Relaxed structures from a DFT study of the fcc Rh(111) / 7.1 Si atoms per nm² / fcc Rh(111) junction

They can include metastable forms and reference structures, such as a clean host or a free molecule. Learned potentials proposed many of the starting structures, and made any amorphous part.

One of the parted halves (Rh50Si4), relaxed in r2SCAN with the first 18 atoms held:
54
Lattice="8.0623 0 0 -4.0312 6.9822 0 0 0 33" pbc="T T F"
Rh 1.341 2.27 23.945
Rh 4.029 2.27 23.945
Rh 6.716 2.27 23.945
Rh -0.003 4.597 23.945
Rh 2.685 4.597 23.945
Rh 5.372 4.597 23.945
Rh -1.346 6.925 23.945
Rh 1.341 6.925 23.945
Rh 4.029 6.925 23.945
Rh -0.003 1.494 26.14
Rh 2.685 1.494 26.14
Rh 5.372 1.494 26.14
Rh -1.346 3.822 26.14
Rh 1.341 3.822 26.14
Rh 4.029 3.822 26.14
Rh -2.69 6.149 26.14
Rh -0.003 6.149 26.14
Rh 2.685 6.149 26.14
Rh -0.229 2.953 15.137
Rh 2.925 2.956 15.137
Rh 1.347 0.729 15.223
Rh -1.101 5.506 15.182
Rh 3.805 5.503 15.185
Si 5.382 3.522 15.276
Si 1.349 4.892 15.314
Si 3.724 0.772 15.389
Si 7.034 0.768 15.39
Rh 1.345 6.911 16.893
Rh 1.346 2.286 17.369
Rh 4.069 2.265 17.382
Rh 6.684 2.264 17.381
Rh 0.003 4.572 17.391
Rh 2.689 4.573 17.392
Rh 5.377 4.633 17.366
Rh -1.345 6.932 17.423
Rh 4.036 6.932 17.424
Rh 5.375 1.478 19.539
Rh 0.015 6.156 19.545
Rh 2.674 6.156 19.545
Rh -0.004 1.493 19.581
Rh 2.693 1.493 19.581
Rh -1.36 3.828 19.591
Rh 1.344 3.818 19.568
Rh 4.049 3.828 19.591
Rh -2.687 6.153 19.644
Rh 1.342 0.733 21.78
Rh 4.03 0.713 21.773
Rh 6.717 0.714 21.773
Rh 5.374 3.031 21.769
Rh -0.003 3.051 21.786
Rh 2.688 3.051 21.786
Rh -1.336 5.374 21.779
Rh 1.343 5.369 21.775
Rh 4.021 5.374 21.779

One of the parted halves (Rh43Si2), relaxed in r2SCAN with the first 18 atoms held:
45
Lattice="8.0623 0 0 -4.0312 6.9822 0 0 0 33" pbc="T T F"
Rh 0 1.552 6.5
Rh 2.687 1.552 6.5
Rh 5.375 1.552 6.5
Rh -1.344 3.879 6.5
Rh 1.344 3.879 6.5
Rh 4.031 3.879 6.5
Rh -2.687 6.206 6.5
Rh 0 6.206 6.5
Rh 2.687 6.206 6.5
Rh 1.344 0.776 8.694
Rh 4.031 0.776 8.694
Rh 6.719 0.776 8.694
Rh 0 3.103 8.694
Rh 2.687 3.103 8.694
Rh 5.375 3.103 8.694
Rh -1.344 5.431 8.694
Rh 1.344 5.431 8.694
Rh 4.031 5.431 8.694
Rh 0.007 0.003 10.855
Rh 2.68 0.003 10.855
Rh -1.338 2.322 10.881
Rh 1.344 2.319 10.856
Rh 4.026 2.322 10.88
Rh -2.687 4.66 10.879
Rh 0.009 4.659 10.859
Rh 2.678 4.659 10.859
Rh 1.344 6.969 10.859
Rh 0.016 1.543 13.074
Rh 2.672 1.544 13.075
Rh 5.375 1.565 13.068
Rh -1.356 3.871 13.069
Rh 1.343 3.893 13.075
Rh 4.042 3.872 13.07
Rh -2.687 6.223 13.074
Rh 0.012 6.2 13.075
Rh 2.676 6.2 13.076
Si 5.37 3.099 15.08
Si 1.346 5.434 15.071
Rh 1.344 0.775 15.235
Rh 4.053 0.797 15.232
Rh 6.698 0.798 15.232
Rh -0.033 3.113 15.229
Rh 2.713 3.116 15.229
Rh -1.349 5.399 15.23
Rh 4.04 5.4 15.23

One of the parted halves (Rh43Si2), relaxed in r2SCAN with the first 18 atoms held:
45
Lattice="8.0623 0 0 -4.0312 6.9822 0 0 0 33" pbc="T T F"
Rh 1.341 2.27 23.945
Rh 4.029 2.27 23.945
Rh 6.716 2.27 23.945
Rh -0.003 4.597 23.945
Rh 2.685 4.597 23.945
Rh 5.372 4.597 23.945
Rh -1.346 6.925 23.945
Rh 1.341 6.925 23.945
Rh 4.029 6.925 23.945
Rh -0.003 1.494 26.14
Rh 2.685 1.494 26.14
Rh 5.372 1.494 26.14
Rh -1.346 3.822 26.14
Rh 1.341 3.822 26.14
Rh 4.029 3.822 26.14
Rh -2.69 6.149 26.14
Rh -0.003 6.149 26.14
Rh 2.685 6.149 26.14
Rh 1.361 2.248 17.408
Rh 4.007 2.249 17.407
Rh 6.715 2.272 17.404
Rh -0.01 4.629 17.41
Rh 5.381 4.63 17.41
Rh 1.312 6.913 17.409
Rh 4.056 6.913 17.41
Si 2.687 4.589 17.568
Si -1.347 6.93 17.559
Rh -0.019 1.502 19.565
Rh 2.684 1.481 19.571
Rh 5.387 1.502 19.564
Rh -1.347 3.804 19.566
Rh 1.353 3.829 19.564
Rh 4.017 3.829 19.563
Rh 2.684 6.135 19.564
Rh -2.679 6.157 19.57
Rh -0.015 6.157 19.57
Rh 1.336 0.724 21.759
Rh 4.033 0.724 21.759
Rh 6.716 0.727 21.783
Rh -0.01 3.043 21.784
Rh 5.379 3.043 21.785
Rh 2.685 3.058 21.781
Rh -1.347 5.368 21.76
Rh 1.35 5.369 21.78
Rh 4.019 5.369 21.78

One of the parted halves (Rh44Si, net moment 0.3 μB), relaxed in r2SCAN with the first 18 atoms held:
45
Lattice="8.0623 0 0 -4.0312 6.9822 0 0 0 33" pbc="T T F"
Rh 0 1.552 6.5
Rh 2.687 1.552 6.5
Rh 5.375 1.552 6.5
Rh -1.344 3.879 6.5
Rh 1.344 3.879 6.5
Rh 4.031 3.879 6.5
Rh -2.687 6.206 6.5
Rh 0 6.206 6.5
Rh 2.687 6.206 6.5
Rh 1.344 0.776 8.694
Rh 4.031 0.776 8.694
Rh 6.719 0.776 8.694
Rh 0 3.103 8.694
Rh 2.687 3.103 8.694
Rh 5.375 3.103 8.694
Rh -1.344 5.431 8.694
Rh 1.344 5.431 8.694
Rh 4.031 5.431 8.694
Rh 0.012 0.008 10.862
Rh 2.675 0.008 10.861
Rh 5.375 0.003 10.882
Rh -1.34 2.325 10.88
Rh 1.344 2.314 10.862
Rh 4.028 2.324 10.88
Rh -2.687 4.659 10.881
Rh -0.002 4.653 10.882
Rh 2.69 4.653 10.882
Rh 0.007 1.55 13.079
Rh 2.681 1.55 13.079
Rh 5.375 1.56 13.076
Rh -1.349 3.878 13.075
Rh 1.344 3.889 13.071
Rh 4.037 3.878 13.075
Rh -2.688 6.215 13.079
Rh 0.007 6.204 13.071
Rh 2.681 6.204 13.072
Si 1.343 5.434 15.067
Rh 1.344 0.776 15.231
Rh 4.047 0.763 15.24
Rh 6.703 0.763 15.241
Rh 0.005 3.128 15.239
Rh 2.682 3.129 15.24
Rh 5.375 3.104 15.237
Rh -1.319 5.425 15.239
Rh 4.007 5.426 15.24
